Relaxed surfaces of NiZn3 (Pm-3m)

Miller indices refer to the conventional cell with roughly a = 3.7 Å. A slab's termination, or an adsorbate's site, needn't be the most stable one. Unless it was free, the lattice is the bulk crystal's, which may come from another functional.

A (111) slab (4 Ni and 12 Zn atoms), relaxed in RPBE:
16
Lattice="5.3622 0 0 2.6811 4.6438 0 0 0 20.5473" pbc="T T F"
Zn 4.039 2.332 6.801
Zn 6.685 2.332 6.801
Zn 5.362 4.623 6.801
Ni 0 0 7.139
Zn 1.342 0.775 9.134
Zn 4.02 0.775 9.134
Zn 2.681 3.094 9.134
Ni 5.362 3.096 9.355
Ni 2.681 1.548 11.192
Zn 5.362 1.55 11.413
Zn 4.023 3.869 11.413
Zn 6.701 3.869 11.413
Ni 0 0 13.408
Zn 2.681 0.021 13.747
Zn 1.358 2.312 13.747
Zn 4.004 2.312 13.747

A (111) slab with CO added as an adsorbate (1 C, 4 Ni, 1 O and 12 Zn atoms), relaxed in RPBE with the first 8 atoms held:
18
Lattice="5.3622 0 0 2.6811 4.6438 0 0 0 20.5473" pbc="T T F"
Zn 4.039 2.332 5.551
Zn 6.685 2.332 5.551
Zn 5.362 4.623 5.551
Ni 0 0 5.889
Zn 1.342 0.775 7.884
Zn 4.02 0.775 7.884
Zn 2.681 3.094 7.884
Ni 5.362 3.096 8.105
Ni 2.695 1.555 9.998
Zn 6.728 3.884 10.06
Zn 5.433 1.563 10.186
Zn 4.07 3.922 10.187
Zn 3.98 0.776 12.308
Zn 2.662 3.057 12.308
Ni 1.361 0.784 12.448
Zn 5.35 3.087 12.546
C 1.372 0.788 14.219
O 1.359 0.779 15.38

A (111) slab (4 Ni and 12 Zn atoms), relaxed in RPBE with the first 8 atoms held:
16
Lattice="5.3622 0 0 2.6811 4.6438 0 0 0 20.5473" pbc="T T F"
Zn 4.039 2.332 5.551
Zn 6.685 2.332 5.551
Zn 5.362 4.623 5.551
Ni 0 0 5.889
Zn 1.342 0.775 7.884
Zn 4.02 0.775 7.884
Zn 2.681 3.094 7.884
Ni 5.362 3.096 8.105
Ni 2.708 1.563 9.996
Zn 5.392 1.569 10.209
Zn 4.055 3.885 10.209
Zn 6.714 3.876 10.152
Ni 1.327 0.766 12.205
Zn 3.967 0.769 12.501
Zn 2.649 3.051 12.501
Zn 5.33 3.077 12.715
